Relaxed point defects in Y3AlO6 (R-3)

Each is one defect in a periodic cell, named by the atoms that it adds and removes. Nearby atoms may have rearranged, and its site needn't be the most stable one. Unless it was free, the lattice is the bulk crystal's, which may come from another functional.

One Y vacancy (Al8O48Y23, charge -3), loosely relaxed in r2SCAN:
79
Lattice="0 0 -10.5754 -9.2454 5.3378 -3.5251 9.2454 5.3378 -3.5251" pbc="T T T"
O 0.586 9.198 -16.487
Al 4.625 7.997 -15.854
Y -1.429 8.9 -15.495
O 2.929 8.22 -14.86
O -3.981 6.447 -14.797
O 5.224 6.458 -14.836
O 4.024 4.244 -13.356
O -5.268 4.228 -13.35
O -1.046 9.302 -13.344
O 7.627 5.392 -13.147
O -1.564 5.543 -12.987
O 0.953 6.562 -12.97
O 0.588 3.893 -12.945
Y -3.786 5.834 -12.67
Y 5.596 5.948 -12.689
Y 2.349 8.344 -12.732
Al 4.637 2.695 -12.32
Y -7.007 5.025 -11.975
Y 2.317 5.008 -11.98
Y -0.851 7.46 -11.96
Y -1.409 3.524 -11.919
O -5.611 6.778 -11.717
O 3.615 6.782 -11.718
O -3.082 7.764 -11.716
O 0.651 9.088 -11.357
O 2.968 2.928 -11.309
O -3.592 3.973 -11.286
O 5.669 4.02 -11.303
Al -0.028 0.052 -10.562
Al 4.596 8.007 -10.573
O -0.993 4.284 -9.975
O 1.699 5.169 -9.893
O -7.559 5.108 -9.839
O -0.646 6.985 -9.826
O 1.077 1.162 -9.577
O -4.019 6.532 -9.424
O 5.181 6.53 -9.401
O 3.101 8.216 -9.393
Y 2.172 2.987 -9.177
Y 6.045 4.461 -9.174
Y 0.865 8.556 -9.22
Y -3.051 4.384 -9.116
Al 0.013 5.364 -8.833
Y -6.041 6.186 -8.421
Y 3.161 6.155 -8.44
Y -2.335 7.675 -8.437
O -0.938 9.434 -8.287
O -3.203 2.471 -8.166
O -5.253 4.135 -8.162
O 4.023 4.08 -8.218
O 0.784 4.022 -7.763
O 1.044 6.763 -7.822
O 7.521 5.486 -7.729
O -1.658 5.615 -7.75
Al 4.593 2.652 -7.05
O 3.575 6.643 -6.311
O -5.613 6.685 -6.289
O -2.944 7.765 -6.29
O -0.638 1.505 -6.13
O 3.063 2.868 -5.898
O -3.663 3.909 -5.871
O 5.549 3.887 -5.884
Y 0.774 3.136 -5.817
Y 1.424 7.133 -5.687
Y -2.287 5.673 -5.639
Y 6.943 5.671 -5.618
Al -0.003 0.001 -5.271
Y -2.316 2.287 -4.956
Y -5.471 4.819 -4.899
Y 3.745 4.797 -4.887
O -0.954 4.095 -4.695
O -7.683 5.103 -4.743
O 1.535 5.093 -4.678
O -0.577 6.778 -4.688
O 1.096 1.273 -4.2
Al 0.007 5.307 -3.544
O -2.966 2.433 -2.792
Y 1.454 1.811 -2.118
O -0.575 1.449 -1.22

One Y vacancy (Al8O48Y23, charge -2, atomic moments summing to 0.9 μB), loosely relaxed in r2SCAN:
79
Lattice="0 0 -10.5754 -9.2454 5.3378 -3.5251 9.2454 5.3378 -3.5251" pbc="T T T"
O 0.586 9.197 -16.499
Al 4.622 8 -15.849
Y -1.435 8.889 -15.507
O 2.938 8.215 -14.853
O -4.004 6.452 -14.811
O 5.248 6.462 -14.835
O 4.023 4.25 -13.351
O -1.043 9.308 -13.35
O -5.273 4.228 -13.348
O 7.639 5.4 -13.122
O 0.588 3.894 -12.952
O -1.567 5.538 -12.987
O 0.959 6.556 -12.963
Y -3.794 5.833 -12.674
Y 5.605 5.943 -12.684
Y 2.369 8.319 -12.73
Al 4.624 2.694 -12.33
Al 0.016 10.563 -12.314
Y -7.007 5.017 -11.972
Y 2.322 5.006 -11.974
Y -0.855 7.44 -11.959
Y -1.412 3.526 -11.915
O -5.618 6.776 -11.711
O 3.641 6.777 -11.705
O -3.085 7.764 -11.719
O 2.944 2.913 -11.325
O -3.587 3.972 -11.28
O 5.665 4.016 -11.301
O 0.66 9.057 -11.341
Al -0.032 0.052 -10.56
Al 4.601 8.007 -10.551
O -0.988 4.27 -9.963
O 1.696 5.163 -9.884
O -7.565 5.075 -9.828
O -0.649 6.971 -9.826
O 1.072 1.157 -9.57
O -4.032 6.533 -9.426
O 5.197 6.54 -9.375
O 3.098 8.217 -9.389
Y 2.169 2.979 -9.194
Y 6.033 4.454 -9.176
Y 0.858 8.542 -9.195
Y -3.048 4.38 -9.104
Al 0.002 5.377 -8.835
Y -6.035 6.179 -8.459
Y 3.164 6.155 -8.436
Y -2.346 7.675 -8.442
O -0.951 9.435 -8.284
O -5.232 4.127 -8.167
O 4.013 4.08 -8.225
O -3.162 2.461 -8.114
O 0.754 4.008 -7.769
O 7.553 5.52 -7.769
O -1.661 5.618 -7.753
O 1.042 6.74 -7.812
Al 4.591 2.66 -7.059
O 3.58 6.647 -6.307
O -5.66 6.689 -6.326
O -2.961 7.763 -6.297
O -0.537 1.498 -6.129
O 3.068 2.884 -5.889
O 5.556 3.896 -5.904
Y 0.841 3.255 -5.804
O -3.671 3.912 -5.848
Y 1.429 7.146 -5.682
Y -2.293 5.683 -5.64
Y 6.952 5.67 -5.636
Y -2.354 2.327 -4.904
Y -5.488 4.829 -4.898
Y 3.776 4.814 -4.877
O -7.697 5.116 -4.763
O -0.949 4.093 -4.703
O 1.55 5.11 -4.674
O -0.577 6.774 -4.686
O 0.991 1.31 -4.295
Al 0.005 5.314 -3.538
O -2.969 2.441 -2.794
Y 1.434 1.822 -2.136
O -0.578 1.45 -1.226

One Al vacancy (Al7O48Y24, charge -2, atomic moments summing to 0.9 μB), loosely relaxed in r2SCAN:
79
Lattice="0 0 -10.5754 -9.2454 5.3378 -3.5251 9.2454 5.3378 -3.5251" pbc="T T T"
O 0.589 9.222 -16.491
Y -1.454 8.828 -15.551
O 2.958 8.202 -14.917
O 5.216 6.447 -14.817
O -3.957 6.451 -14.83
O -1.239 9.006 -13.451
O 7.689 5.56 -12.967
O 0.976 6.573 -13.042
O 0.579 3.931 -12.87
O -1.533 5.578 -12.939
Y -3.737 5.883 -12.714
Y 5.461 5.869 -12.704
Y 2.362 8.4 -12.744
Y -1.443 3.545 -11.973
Y -6.911 5.007 -12.017
Y 2.283 5.051 -11.967
Y -0.804 7.487 -11.936
O -5.55 6.807 -11.813
O 3.653 6.805 -11.748
O -3.071 7.778 -11.641
O 5.626 4.009 -11.379
O 2.966 2.936 -11.299
O -3.613 4.034 -11.3
O 0.826 8.785 -11.236
O -1.056 4.038 -9.859
O -7.175 5.111 -9.935
O 1.684 5.147 -9.858
O -0.663 6.878 -9.766
O 5.191 6.549 -9.515
O 0.965 1.242 -9.442
O -4.063 6.563 -9.413
O 3.106 8.211 -9.353
Y 2.346 3.023 -9.181
Y -3.224 4.503 -9.187
Y 6.085 4.452 -9.194
Y 0.871 8.491 -9.139
Al -0.001 5.339 -8.815
Y -0.873 2.19 -8.49
Y -6.091 6.231 -8.43
Y 3.221 6.178 -8.445
Y -2.348 7.658 -8.447
O -3.109 2.47 -8.277
O 4.058 4.118 -8.214
O -0.967 9.439 -8.188
O -5.194 4.135 -8.114
O 0.661 3.802 -7.862
O -1.687 5.532 -7.772
O 1.053 6.641 -7.771
O 7.175 5.572 -7.694
Al -4.624 2.672 -7.053
Al 4.621 2.671 -7.051
O -0.832 1.903 -6.398
O 3.611 6.645 -6.33
O -2.969 7.744 -6.33
O -5.627 6.67 -6.248
O 3.067 2.904 -5.987
O -3.654 3.877 -5.882
O 5.548 3.874 -5.815
Y 0.799 3.189 -5.693
Y -2.284 5.631 -5.662
Y 1.441 7.135 -5.657
Y 6.909 5.674 -5.612
Y -2.361 2.282 -4.889
Y -5.463 4.812 -4.926
Y 3.735 4.798 -4.914
O -0.581 6.749 -4.759
O -7.691 5.122 -4.663
O 1.531 5.1 -4.691
O -0.978 4.108 -4.588
O 1.245 1.687 -4.174
Al -0.001 5.34 -3.527
O -5.219 4.235 -2.813
O 3.956 4.227 -2.797
O -2.961 2.478 -2.715
Y 1.454 1.853 -2.081
Al -4.624 2.671 -1.766
Al 4.622 2.67 -1.763
O -0.589 1.459 -1.14
Al -0.001 0.003 -0.002

One interstitial O atom (Al8O49Y24, charge -1, atomic moments summing to 0.9 μB), loosely relaxed in r2SCAN:
81
Lattice="0 0 -10.5754 -9.2454 5.3378 -3.5251 9.2454 5.3378 -3.5251" pbc="T T T"
Al -4.606 8.01 -15.83
Y -1.369 8.846 -15.404
O -3.988 6.442 -14.816
O 3.167 8.2 -14.788
O 0.715 8.894 -14.774
Al -0.023 5.326 -14.084
O -5.263 4.246 -13.35
O 3.985 4.239 -13.323
O -1.142 9.347 -13.219
O 0.575 3.91 -12.911
O 7.742 5.507 -12.927
O -1.557 5.564 -12.929
O 0.943 6.564 -12.934
Y 2.294 8.374 -12.779
Y 5.49 5.838 -12.689
Y -3.782 5.858 -12.689
Al -4.581 2.667 -12.314
Y -1.431 3.54 -11.939
Y -6.987 4.963 -11.925
Y 2.279 5.031 -11.932
Y -0.861 7.488 -11.915
O -5.598 6.768 -11.686
O 3.649 6.789 -11.734
O -3.097 7.775 -11.682
O 2.959 2.918 -11.28
O -3.543 4.029 -11.302
O 5.669 3.989 -11.283
O 0.627 9.117 -11.272
Al 4.583 7.994 -10.565
Al -4.639 7.992 -10.541
O -1.032 3.977 -9.805
O 1.666 5.096 -9.811
O -0.636 6.89 -9.795
O -7.507 5.224 -9.716
O 0.967 1.189 -9.431
O -4.037 6.549 -9.389
O 5.175 6.544 -9.415
O 3.064 8.207 -9.378
Y 2.331 2.984 -9.17
Y -3.198 4.461 -9.168
Y 6.019 4.472 -9.149
Y 0.851 8.511 -9.116
Al -0.001 5.321 -8.774
Y -0.844 2.116 -8.419
Y -6.04 6.202 -8.383
Y 3.164 6.184 -8.381
Y -2.342 7.67 -8.411
O -0.996 9.475 -8.266
O -3.07 2.428 -8.178
O -5.217 4.105 -8.175
O 4.006 4.1 -8.162
O 0.638 3.734 -7.772
O -1.689 5.542 -7.779
O 7.544 5.608 -7.762
O 1.028 6.611 -7.739
O -0.644 1.548 -6.294
O 3.608 6.647 -6.274
O -5.646 6.692 -6.267
O -2.947 7.775 -6.295
O 0.674 9.134 -6.311
O 3.083 2.891 -5.852
O -3.689 3.887 -5.89
O 5.574 3.89 -5.883
Y -2.307 5.662 -5.66
Y 6.946 5.677 -5.665
Y 0.852 3.175 -5.639
Y 1.448 7.157 -5.558
Al -0.007 0.008 -5.227
Y -2.359 2.331 -4.908
Y -5.49 4.817 -4.891
Y 3.779 4.814 -4.875
O -7.705 5.172 -4.763
O -0.632 6.682 -4.706
O -0.972 4.065 -4.646
O 1.55 5.091 -4.631
O 1.008 1.37 -4.212
O 5.326 6.404 -4.239
O -2.961 2.46 -2.77
Y 1.445 1.85 -2.128
O -0.593 1.466 -1.138
Al -0.008 0.021 -0.061

One interstitial Y atom (Al8O48Y25, charge +3), loosely relaxed in r2SCAN:
81
Lattice="0 0 -10.5754 -9.2454 5.3378 -3.5251 9.2454 5.3378 -3.5251" pbc="T T T"
O 0.579 9.259 -16.269
Y -1.668 8.59 -15.759
O 3.042 8.268 -14.895
O 5.279 6.413 -14.807
Al 9.241 5.336 -14.026
O -1.097 9.184 -13.462
O 3.937 4.229 -13.351
O 0.988 6.613 -13.051
O 0.591 3.897 -12.97
O -1.498 5.591 -13.008
Y -3.673 5.922 -12.868
Y 2.399 8.346 -12.775
O 7.722 5.54 -12.749
Y 5.442 5.85 -12.677
Y -6.616 4.938 -12.233
Y -1.448 3.55 -12.09
Y 2.256 5.028 -11.96
Y -0.807 7.442 -11.963
O -5.505 6.78 -11.852
O 3.649 6.802 -11.764
O -3.022 7.78 -11.723
O -3.599 4.042 -11.45
O 5.628 3.905 -11.376
O 2.914 2.897 -11.277
O 0.693 9.116 -11.232
Y 9.23 5.339 -11.007
Al -4.618 8.008 -10.633
O -1.057 4.179 -10.024
O -7.453 5.137 -9.894
O 1.693 5.154 -9.826
O -0.573 6.975 -9.832
O 5.232 6.508 -9.525
O -4.098 6.586 -9.481
O 3.077 8.212 -9.445
Y 6.03 4.417 -9.258
Y -3.297 4.537 -9.346
O 0.931 1.212 -9.217
Y 2.341 3.039 -9.149
Y 0.891 8.505 -9.069
Al 0.019 5.421 -8.862
Y -0.975 2.486 -8.716
Y -2.355 7.648 -8.563
Y 3.224 6.207 -8.434
Y -6.043 6.262 -8.433
O -3.129 2.524 -8.336
O 4.066 4.111 -8.24
O -5.234 4.173 -8.198
Al -9.219 5.332 -8.154
O -0.971 9.419 -8.025
O 0.566 3.848 -7.855
O -1.706 5.535 -7.922
O 7.58 5.513 -7.723
O 1.05 6.701 -7.75
Al -4.629 2.672 -7.108
O -3.091 7.673 -6.496
O -0.742 1.703 -6.421
O 3.61 6.637 -6.296
O -5.757 6.693 -6.307
O 3.022 2.891 -6
O -3.658 3.833 -5.956
O 5.574 3.905 -5.925
Y -2.286 5.548 -5.819
Y 0.813 3.248 -5.736
Y 6.925 5.649 -5.556
Y 1.456 7.127 -5.622
Al 4.681 7.948 -5.336
Y -5.449 4.812 -5.036
Y -2.393 2.311 -4.92
Y 3.761 4.779 -4.91
O -0.626 6.705 -4.809
O -0.997 4.059 -4.672
O 1.528 5.098 -4.714
O -7.675 5.125 -4.496
O -3.945 6.431 -4.397
O 0.998 1.379 -4.185
Al -0.004 5.329 -3.583
O -5.111 4.166 -2.966
O -2.923 2.343 -2.79
Y 1.43 1.857 -2.02
Al 4.539 2.645 -1.81
O -0.604 1.467 -0.973

One interstitial Y atom (Al8O48Y25, charge +2, atomic moments summing to 0.7 μB), loosely relaxed in r2SCAN:
81
Lattice="0 0 -10.5754 -9.2454 5.3378 -3.5251 9.2454 5.3378 -3.5251" pbc="T T T"
O 0.579 9.264 -16.212
Y -1.654 8.601 -15.768
O 3.06 8.22 -14.93
Al 9.244 5.336 -13.945
O -1.221 9.003 -13.597
O 0.994 6.626 -13.077
O 0.592 3.905 -12.956
O -1.489 5.598 -13.003
Y -3.666 5.917 -12.868
Y 2.428 8.363 -12.808
O 7.73 5.539 -12.688
Y 5.444 5.846 -12.672
Y -6.624 4.946 -12.243
Y -1.444 3.558 -12.081
Y 2.257 5.039 -11.972
Y -0.798 7.454 -11.975
O -5.479 6.804 -11.9
O 3.647 6.808 -11.771
O -3.014 7.778 -11.699
O -0.604 1.467 -11.506
O 5.586 3.912 -11.404
O -3.595 4.044 -11.445
O 2.906 2.905 -11.281
O 0.72 9.109 -11.203
Al -4.618 8.005 -10.64
O -7.188 5.117 -10.073
O -1.056 4.201 -10.025
O 1.699 5.17 -9.846
O -0.576 6.989 -9.823
O 5.236 6.499 -9.548
O -4.108 6.588 -9.478
O 3.083 8.209 -9.43
Y 6.028 4.391 -9.284
Y -3.294 4.544 -9.344
O 0.931 1.209 -9.163
Y 2.338 3.037 -9.148
Y 0.892 8.509 -9.049
Al 0.019 5.423 -8.877
Y -0.973 2.465 -8.717
Y -2.363 7.648 -8.557
O -3.155 2.531 -8.374
Y 3.231 6.2 -8.446
Y -6.061 6.259 -8.449
O 4.071 4.113 -8.246
O -5.231 4.178 -8.172
Al 9.243 5.337 -8.075
O -0.971 9.419 -7.982
O 0.594 3.879 -7.881
O -1.709 5.54 -7.919
O 1.058 6.703 -7.756
O 7.526 5.494 -7.676
Y -0.003 0.003 -7.259
Al -4.627 2.675 -7.114
O -0.842 1.895 -6.546
O -3.115 7.662 -6.501
O 3.623 6.617 -6.319
O -5.767 6.685 -6.298
O 3.007 2.889 -6.024
O -3.656 3.826 -5.952
O 5.564 3.9 -5.905
Y 0.785 3.259 -5.76
Y -2.292 5.553 -5.818
Y 1.459 7.13 -5.624
Y 6.921 5.646 -5.523
Al 4.684 7.945 -5.351
Y -5.447 4.807 -5.031
Y -2.393 2.299 -4.924
Y 3.75 4.774 -4.921
O -0.617 6.679 -4.85
O 1.523 5.093 -4.721
O -1.006 4.057 -4.648
O -7.675 5.125 -4.458
O -3.948 6.427 -4.395
O 0.993 1.408 -4.152
O 5.274 6.404 -4.23
Al -0.007 5.332 -3.59
O -5.08 4.15 -2.975
O -2.908 2.34 -2.773
O 3.917 4.228 -2.794
Y 1.427 1.856 -1.999
Al 4.536 2.645 -1.826

One interstitial Al atom (Al9O48Y24, charge +3), loosely relaxed in r2SCAN:
81
Lattice="0 0 -10.5754 -9.2454 5.3378 -3.5251 9.2454 5.3378 -3.5251" pbc="T T T"
O 0.544 9.331 -16.028
Y -1.645 8.616 -15.632
O 3.056 8.243 -14.856
O -0.945 9.455 -13.555
O 3.947 4.229 -13.33
O 0.586 3.862 -12.984
O -1.494 5.569 -12.99
O 0.98 6.582 -13.025
Y -3.673 5.91 -12.833
Y 2.349 8.336 -12.768
Y 5.458 5.852 -12.654
O 7.81 5.543 -12.505
Y -6.637 4.947 -12.102
Y -1.431 3.543 -12.016
Y -0.8 7.477 -11.969
Y 2.256 5.003 -11.95
O -5.491 6.79 -11.806
O 3.648 6.795 -11.763
O -2.999 7.814 -11.772
O -0.584 1.459 -11.453
O -3.58 4.031 -11.41
O 2.868 2.857 -11.278
O 5.609 3.911 -11.333
O 0.656 9.148 -11.314
Al 0.003 0.002 -10.396
O -1.041 4.159 -9.954
O -7.722 5.132 -10.023
O 1.689 5.148 -9.805
O -0.588 6.993 -9.843
O 5.211 6.538 -9.499
O -4.072 6.598 -9.464
O 3.053 8.241 -9.458
Y -3.276 4.541 -9.309
Y 6.049 4.476 -9.247
Y 2.341 3.028 -9.128
Y 0.865 8.568 -9.131
O 0.897 1.145 -8.982
Al 0.017 5.431 -8.844
Y -0.96 2.457 -8.58
Al -9.239 5.341 -8.584
Y -2.349 7.666 -8.492
Y -6.068 6.248 -8.44
Y 3.206 6.224 -8.422
O -3.131 2.527 -8.281
O 4.064 4.124 -8.239
O -5.262 4.173 -8.248
O -1.696 5.56 -7.885
O -0.966 9.439 -7.926
O 0.585 3.865 -7.807
O 7.599 5.538 -7.788
O 1.04 6.767 -7.752
Al -0.002 0.002 -7.589
Al -4.649 2.686 -7.095
Al 4.654 2.688 -7.096
O -0.584 1.429 -6.502
O -3.079 7.694 -6.431
O 3.614 6.645 -6.279
O -5.757 6.671 -6.316
O 3.061 2.898 -5.973
O -3.675 3.851 -5.939
O 5.612 3.917 -5.934
Y -2.291 5.567 -5.783
Y 0.856 3.205 -5.721
Y 6.99 5.648 -5.606
Y 1.452 7.139 -5.603
Al 4.697 7.951 -5.318
Y -5.461 4.809 -4.964
Y -2.368 2.295 -4.919
Y 3.789 4.793 -4.898
O -0.62 6.702 -4.757
O -0.977 4.032 -4.723
O 1.541 5.099 -4.714
O -7.689 5.118 -4.403
O -3.963 6.427 -4.36
O 1.002 1.334 -4.264
O 5.342 6.397 -4.228
Al 0.002 5.307 -3.572
O -5.123 4.167 -2.902
O -2.895 2.356 -2.794
Y 1.398 1.803 -2.081
Al 4.538 2.638 -1.793

O in place of one Y atom (Al8O49Y23, charge +1, atomic moments summing to 3.5 μB), loosely relaxed in r2SCAN:
80
Lattice="0 0 -10.5754 -9.2454 5.3378 -3.5251 9.2454 5.3378 -3.5251" pbc="T T T"
O 0.595 9.199 -16.506
Al 4.622 8.004 -15.835
Y -1.409 8.856 -15.474
O -3.999 6.462 -14.833
O 2.963 8.231 -14.831
O -5.264 4.234 -13.342
O 4.006 4.252 -13.339
O -1.005 9.327 -13.327
O 7.69 5.448 -13.112
O 0.586 3.886 -12.971
O -1.552 5.523 -12.958
O 0.965 6.555 -12.963
Y -3.785 5.851 -12.695
Y 5.542 5.908 -12.705
Y 2.368 8.306 -12.72
Al 4.627 2.691 -12.333
Al 0.063 10.498 -12.229
Y -1.43 3.488 -11.969
Y -6.98 4.979 -11.962
Y 2.305 5.004 -11.956
Y -0.858 7.433 -11.959
O -5.631 6.773 -11.729
O 3.651 6.777 -11.701
O -3.076 7.776 -11.735
O 2.925 2.885 -11.32
O -3.544 3.989 -11.277
O 5.69 4.029 -11.305
O 0.667 9.053 -11.27
Al 4.585 8.017 -10.544
O -0.889 4.236 -9.904
O -7.617 5.074 -9.83
O 1.723 5.165 -9.836
O -0.633 6.917 -9.82
O 0.968 1.18 -9.545
O -4.045 6.545 -9.439
O 5.213 6.569 -9.397
O 3.086 8.238 -9.392
Y 2.244 3.014 -9.203
Y 6.049 4.468 -9.195
Y -3.113 4.442 -9.122
Y 0.875 8.522 -9.148
Al 0.031 5.433 -8.783
Y -6.042 6.192 -8.478
Y 3.204 6.183 -8.426
Y -2.371 7.684 -8.433
O -0.966 9.451 -8.254
O -3.19 2.471 -8.207
O -5.215 4.125 -8.194
O 4.018 4.093 -8.237
O 7.628 5.641 -7.871
O -0.842 1.865 -7.809
O 0.652 3.931 -7.801
O -1.667 5.625 -7.774
O 1.048 6.693 -7.774
Al 4.603 2.668 -7.081
O -0.781 1.597 -6.545
O -5.677 6.688 -6.35
O 3.59 6.655 -6.292
O -2.95 7.796 -6.302
O 3.062 2.901 -5.916
O -3.684 3.928 -5.885
O 5.573 3.91 -5.941
Y 0.866 3.253 -5.711
Y -2.292 5.698 -5.663
Y 6.955 5.674 -5.695
Y 1.445 7.145 -5.647
Y -2.426 2.398 -4.856
Y 3.788 4.814 -4.885
Y -5.482 4.856 -4.895
O -0.962 4.082 -4.709
O -7.708 5.147 -4.695
O 1.543 5.093 -4.691
O -0.579 6.771 -4.666
O 0.95 1.352 -4.395
O 5.283 6.437 -4.276
Al -0.001 5.323 -3.524
O -2.978 2.455 -2.782
Y 1.424 1.829 -2.208
O -0.577 1.439 -1.262
Al -0.023 0.022 -0.047

O in place of one Y atom (Al8O49Y23, charge -1), loosely relaxed in r2SCAN:
80
Lattice="0 0 -10.5754 -9.2454 5.3378 -3.5251 9.2454 5.3378 -3.5251" pbc="T T T"
O 0.609 9.175 -16.521
Al -4.613 8.005 -15.859
Al 4.625 7.989 -15.831
Y -1.384 8.884 -15.471
O 2.961 8.199 -14.846
O -5.257 4.219 -13.352
O -0.986 9.307 -13.302
O 7.663 5.388 -13.103
O -1.544 5.527 -12.972
O 1.007 6.543 -12.966
O 0.608 3.89 -12.948
Y 5.597 5.801 -12.761
Y -3.776 5.831 -12.692
Y 2.416 8.29 -12.732
Al 0.08 10.459 -12.208
Y -6.991 5.001 -11.981
Y 2.349 4.985 -11.976
Y -1.392 3.527 -11.883
Y -0.832 7.402 -11.94
O -5.599 6.757 -11.714
O 3.789 6.782 -11.733
O -3.061 7.768 -11.744
O 2.938 2.883 -11.366
O -3.585 3.978 -11.259
O 5.688 4.003 -11.287
O 0.716 9.018 -11.292
Al -0.02 0.069 -10.558
Al 4.583 8.004 -10.481
O -0.997 4.289 -9.95
O 1.71 5.171 -9.909
O -7.593 5.041 -9.827
O -0.65 6.98 -9.808
O 1.079 1.139 -9.541
O -4.011 6.537 -9.441
O 3.086 8.217 -9.396
O 5.183 6.566 -9.336
Y 2.182 2.964 -9.213
Y 6.07 4.482 -9.18
Y -3.053 4.483 -9.143
Y 0.861 8.524 -9.139
Al 0.014 5.372 -8.823
Y -6.031 6.171 -8.497
Y 3.161 6.128 -8.421
Y -2.337 7.706 -8.428
O 4.037 4.071 -8.253
O -0.956 9.46 -8.286
O -5.135 4.077 -8.209
O -3.009 2.356 -8.062
O 0.81 4.015 -7.78
O -1.667 5.648 -7.755
O 7.654 5.619 -7.839
O 1.052 6.725 -7.799
O -1.556 2.626 -7.68
Al 4.608 2.661 -7.094
O -1.08 1.788 -6.607
O -5.666 6.661 -6.374
O 3.584 6.633 -6.301
O -2.942 7.783 -6.284
O 3.066 2.859 -5.912
O -3.681 3.921 -5.885
O 5.576 3.907 -5.95
Y 0.79 3.22 -5.824
Y -2.282 5.697 -5.652
Y 6.971 5.677 -5.66
Y 1.439 7.123 -5.67
Y -5.501 4.845 -4.894
Y 3.765 4.782 -4.923
Y -2.413 2.395 -4.824
O -7.697 5.137 -4.768
O -0.958 4.095 -4.687
O 1.539 5.061 -4.701
O -0.566 6.768 -4.667
O 0.945 1.312 -4.416
O -4.006 6.446 -4.256
O 5.255 6.414 -4.274
Al 0.019 5.299 -3.534
O 4.04 4.214 -2.803
O -2.97 2.444 -2.734
Y 1.421 1.807 -2.22
O -0.564 1.453 -1.232

O in place of one Y atom (Al8O49Y23, charge -3), loosely relaxed in r2SCAN:
80
Lattice="0 0 -10.5754 -9.2454 5.3378 -3.5251 9.2454 5.3378 -3.5251" pbc="T T T"
O 0.567 9.183 -16.489
Y -1.443 8.891 -15.499
O 2.901 8.201 -14.878
O -3.983 6.426 -14.807
Al 9.203 5.359 -14.106
O -1.077 9.274 -13.351
O 7.621 5.391 -13.151
O -1.579 5.526 -12.989
O 0.928 6.552 -12.969
O 0.565 3.87 -12.95
Y 2.331 8.329 -12.753
Y -3.796 5.812 -12.675
Y 5.579 5.933 -12.697
Al 4.631 2.682 -12.339
Al -0.034 10.637 -12.297
Y -7.025 5.01 -11.978
Y 2.297 4.996 -12.009
Y -0.883 7.45 -11.991
Y -1.429 3.516 -11.917
O -5.614 6.754 -11.721
O 3.593 6.764 -11.732
O -3.11 7.75 -11.722
O 0.629 9.075 -11.385
O 2.972 2.919 -11.339
O -3.614 3.958 -11.281
O 5.656 4.007 -11.314
Al -4.673 7.974 -10.576
Al 4.577 7.988 -10.588
O -1.015 4.316 -9.984
O 1.649 5.141 -9.914
O -0.68 7.01 -9.853
O -7.583 5.102 -9.84
O 1.159 1.104 -9.708
O -4.038 6.518 -9.424
O 5.148 6.515 -9.407
O 3.087 8.2 -9.42
Y 0.854 8.574 -9.258
Y 2.225 2.946 -9.224
Y 6.024 4.451 -9.177
Y -3.074 4.37 -9.117
Al -0.052 5.485 -8.926
Y 3.124 6.141 -8.454
Y -6.049 6.166 -8.421
Y -2.369 7.683 -8.438
O -0.95 9.427 -8.286
O -3.222 2.452 -8.179
O -5.273 4.115 -8.182
O 4.004 4.067 -8.223
O 0.479 2.988 -7.876
O 1.027 6.826 -7.864
O -1.675 5.631 -7.779
O 7.477 5.428 -7.694
O 0.863 4.439 -7.591
O 3.546 6.625 -6.328
O -5.617 6.668 -6.295
O -2.952 7.755 -6.292
O -0.711 1.444 -6.044
O 3.04 2.847 -5.895
O -3.674 3.894 -5.896
O 5.523 3.873 -5.885
Y 0.753 3.048 -5.719
Y -2.297 5.651 -5.659
Y 1.398 7.108 -5.707
Y 6.914 5.659 -5.605
Al 4.6 7.981 -5.28
Y -2.366 2.267 -4.934
Y -5.477 4.796 -4.908
Y 3.714 4.784 -4.902
O -7.683 5.073 -4.813
O -0.987 4.075 -4.686
O -0.6 6.761 -4.694
O 1.521 5.083 -4.643
O 5.188 6.446 -4.261
O 1.083 1.259 -4.187
Al -0.014 5.294 -3.547
O -2.989 2.418 -2.779
O -5.283 4.208 -2.779
O 4.017 4.229 -2.796
Y 1.448 1.792 -2.095
O -0.596 1.437 -1.221

O in place of one Y atom (Al8O49Y23, charge -5), loosely relaxed in r2SCAN:
80
Lattice="0 0 -10.5754 -9.2454 5.3378 -3.5251 9.2454 5.3378 -3.5251" pbc="T T T"
O 0.561 9.131 -16.548
Y -1.423 8.848 -15.509
O 2.876 8.185 -14.854
Al -0.036 5.29 -14.034
O -5.311 4.279 -13.359
O -1.094 9.3 -13.381
O 7.62 5.344 -13.138
O -1.631 5.513 -13.015
O 0.473 3.817 -12.845
O 0.836 6.572 -12.809
Y -3.834 5.818 -12.691
Y 5.568 5.883 -12.742
Y 2.281 8.293 -12.737
Y 2.285 4.956 -12.123
Y -7.056 4.957 -12.002
Y -0.936 7.476 -11.964
Y -1.483 3.475 -11.93
O 3.59 6.719 -11.781
O -3.153 7.732 -11.753
O -5.672 6.724 -11.731
O 2.944 2.895 -11.367
O 0.586 9.081 -11.379
O -3.681 3.945 -11.305
O 5.654 3.972 -11.331
Al -4.708 7.934 -10.606
Al 4.546 7.912 -10.578
O -1.16 4.353 -10.055
O 1.635 5.114 -9.953
O -7.594 5.061 -9.854
O -0.763 6.99 -9.869
O 1.076 1.09 -9.665
O -4.047 6.473 -9.444
O 5.148 6.495 -9.406
O 3.055 8.153 -9.42
Y 0.818 8.511 -9.253
Y 2.109 2.953 -9.249
Y 5.981 4.444 -9.215
Y -3.128 4.345 -9.113
Al -0.068 5.312 -8.912
Y -2.385 7.644 -8.454
Y -6.1 6.131 -8.418
O 3.995 3.985 -8.309
Y 3.051 6.052 -8.342
O -0.995 9.418 -8.325
O -3.245 2.406 -8.18
O -5.306 4.068 -8.162
O 0.451 3.749 -8.034
O 0.869 6.771 -7.926
O 7.481 5.472 -7.784
O -1.744 5.575 -7.757
O 2.109 5.048 -6.563
O 3.738 6.877 -6.388
O -5.631 6.626 -6.298
O -2.941 7.719 -6.294
O -0.581 1.529 -6.136
Y 0.84 3.305 -5.969
O 5.521 3.855 -5.952
O 3.073 2.739 -5.878
O -3.674 3.871 -5.886
Y 6.901 5.654 -5.679
Y 1.442 6.96 -5.721
Y -2.302 5.641 -5.631
Al -0.006 0.014 -5.279
Al -4.631 8 -5.314
Y -2.284 2.266 -5.012
Y 3.674 4.82 -5.017
Y -5.5 4.752 -4.926
O -7.711 5.043 -4.795
O -0.899 4.105 -4.739
O -0.568 6.736 -4.677
O 5.238 6.448 -4.295
O 1.065 1.184 -4.162
O 1.636 5.126 -4.161
O -4.003 6.409 -4.248
Al 9.181 5.316 -3.548
O -2.895 2.457 -2.836
O 4.065 4.175 -2.836
Y 1.406 1.76 -2.114
Al -4.63 2.679 -1.776
O -0.627 1.392 -1.222
